Relaxed structures: Fm-3m Al(100) on R-3m KPrS2(10-14)

9 cells of Al(100) on 2 of KPrS2(10-14), with [01-1] along [1-210]; the film is strained by +3.9% and −0.3% in the plane and −1.8% along its normal. The learned potential PET-MAD placed the film on the substrate, for up to three pairs of terminations. DFT then relaxed up to 6 Å on each side of the interface, with the rest of the substrate held and the rest of the film rigid, and the same atoms of each slab alone.

The interface (Al54K12Pr12S24), relaxed in r2SCAN+rVV10:
102
Lattice="8.4145 0 0 0 8.7677 0 0 0 43.2" pbc="T T F"
S 0.002 1.022 7.378
S 4.209 1.022 7.378
K 2.106 7.359 7.444
K 6.314 7.359 7.444
Pr 2.103 2.86 7.628
Pr 6.311 2.86 7.628
S -0.001 4.882 7.672
S 4.207 4.882 7.672
S 2.102 3.033 10.435
S 6.31 3.033 10.435
K 4.205 0.628 10.55
K 8.413 0.628 10.55
Pr 4.205 5.048 10.537
Pr 8.412 5.048 10.537
S 2.098 7.008 10.697
S 6.306 7.008 10.697
S 0 5.134 13.463
S 4.207 5.134 13.463
K 2.104 2.711 13.617
K 6.311 2.711 13.617
Pr 2.104 7.095 13.617
Pr 6.311 7.095 13.617
S 0 0.288 13.77
S 4.207 0.288 13.77
S 2.104 7.153 16.496
S 6.311 7.153 16.496
Pr 0 0.346 16.65
Pr 4.207 0.346 16.65
K 0 4.73 16.65
K 4.207 4.73 16.65
S 2.104 2.307 16.803
S 6.311 2.307 16.803
S 0.001 0.409 19.53
S 4.208 0.42 19.528
Pr 2.101 2.393 19.682
Pr 6.316 2.393 19.682
K 2.12 6.767 19.733
K 6.297 6.767 19.734
S 0.001 4.382 19.93
S 4.209 4.352 19.904
S 2.077 2.376 22.497
S 6.341 2.376 22.495
K 4.209 0.005 22.684
K 0.004 8.739 22.712
Pr 4.209 4.237 22.791
Pr 0.002 4.303 22.805
S 2.172 6.292 23.026
S 6.245 6.29 23.039
Al 2.735 6.292 25.383
Al 5.668 6.29 25.397
Al 2.812 3.39 25.914
Al 5.597 3.383 25.916
Al 2.783 0.391 25.968
Al 5.625 0.395 25.97
Al 8.412 3.338 26.017
Al 8.413 6.245 26.04
Al 8.411 0.427 26.071
Al 4.205 4.832 27.831
Al 4.204 7.684 27.819
Al 1.421 1.892 27.901
Al 4.203 1.883 27.866
Al 6.988 1.892 27.902
Al 1.431 4.807 27.867
Al 6.98 4.806 27.867
Al 1.43 7.702 27.872
Al 6.979 7.701 27.87
Al 2.821 0.401 29.777
Al 5.587 0.401 29.776
Al 8.412 0.396 29.769
Al 2.819 3.353 29.779
Al 5.589 3.353 29.779
Al 8.412 3.359 29.777
Al 2.811 6.261 29.762
Al 5.598 6.261 29.762
Al 8.412 6.252 29.77
Al 1.4 1.879 31.808
Al 4.205 1.879 31.808
Al 7.009 1.879 31.808
Al 1.4 4.801 31.808
Al 4.205 4.801 31.808
Al 7.009 4.801 31.808
Al 1.4 7.724 31.808
Al 4.205 7.724 31.808
Al 7.009 7.724 31.808
Al 2.799 0.417 33.79
Al 5.604 0.417 33.79
Al 8.408 0.417 33.79
Al 2.799 3.34 33.79
Al 5.604 3.34 33.79
Al 8.408 3.34 33.79
Al 2.799 6.262 33.79
Al 5.604 6.262 33.79
Al 8.408 6.262 33.79
Al 1.395 1.875 35.792
Al 4.2 1.875 35.792
Al 7.005 1.875 35.792
Al 1.395 4.798 35.792
Al 4.2 4.798 35.792
Al 7.005 4.798 35.792
Al 1.395 7.72 35.792
Al 4.2 7.72 35.792
Al 7.005 7.72 35.792

The strained slab of Fm-3m Al(100) alone (Al54), relaxed in r2SCAN+rVV10:
54
Lattice="8.4145 0 0 0 8.7677 0 0 0 23.04" pbc="T T F"
Al -0.001 0.398 6.624
Al 2.804 0.398 6.624
Al 5.609 0.398 6.624
Al -0.001 3.321 6.624
Al 2.804 3.321 6.624
Al 5.609 3.321 6.624
Al -0.001 6.243 6.624
Al 2.804 6.243 6.624
Al 5.609 6.243 6.624
Al 1.402 1.86 8.57
Al 4.207 1.86 8.57
Al 7.012 1.86 8.57
Al 1.402 4.782 8.57
Al 4.207 4.782 8.57
Al 7.012 4.782 8.57
Al 1.402 7.705 8.57
Al 4.207 7.705 8.57
Al 7.012 7.705 8.57
Al 0 0.399 10.471
Al 2.805 0.399 10.471
Al 5.61 0.399 10.471
Al 0 3.321 10.471
Al 2.805 3.321 10.471
Al 5.61 3.321 10.471
Al 0 6.244 10.471
Al 2.805 6.244 10.471
Al 5.61 6.244 10.471
Al 1.403 1.861 12.516
Al 4.208 1.861 12.516
Al 7.013 1.861 12.516
Al 1.403 4.783 12.516
Al 4.208 4.783 12.516
Al 7.013 4.783 12.516
Al 1.403 7.706 12.516
Al 4.208 7.706 12.516
Al 7.013 7.706 12.516
Al 2.802 0.399 14.498
Al 5.607 0.399 14.498
Al 8.412 0.399 14.498
Al 2.802 3.321 14.498
Al 5.607 3.321 14.498
Al 8.412 3.321 14.498
Al 2.802 6.244 14.498
Al 5.607 6.244 14.498
Al 8.412 6.244 14.498
Al 1.399 1.857 16.5
Al 4.203 1.857 16.5
Al 7.008 1.857 16.5
Al 1.399 4.779 16.5
Al 4.203 4.779 16.5
Al 7.008 4.779 16.5
Al 1.399 7.702 16.5
Al 4.203 7.702 16.5
Al 7.008 7.702 16.5
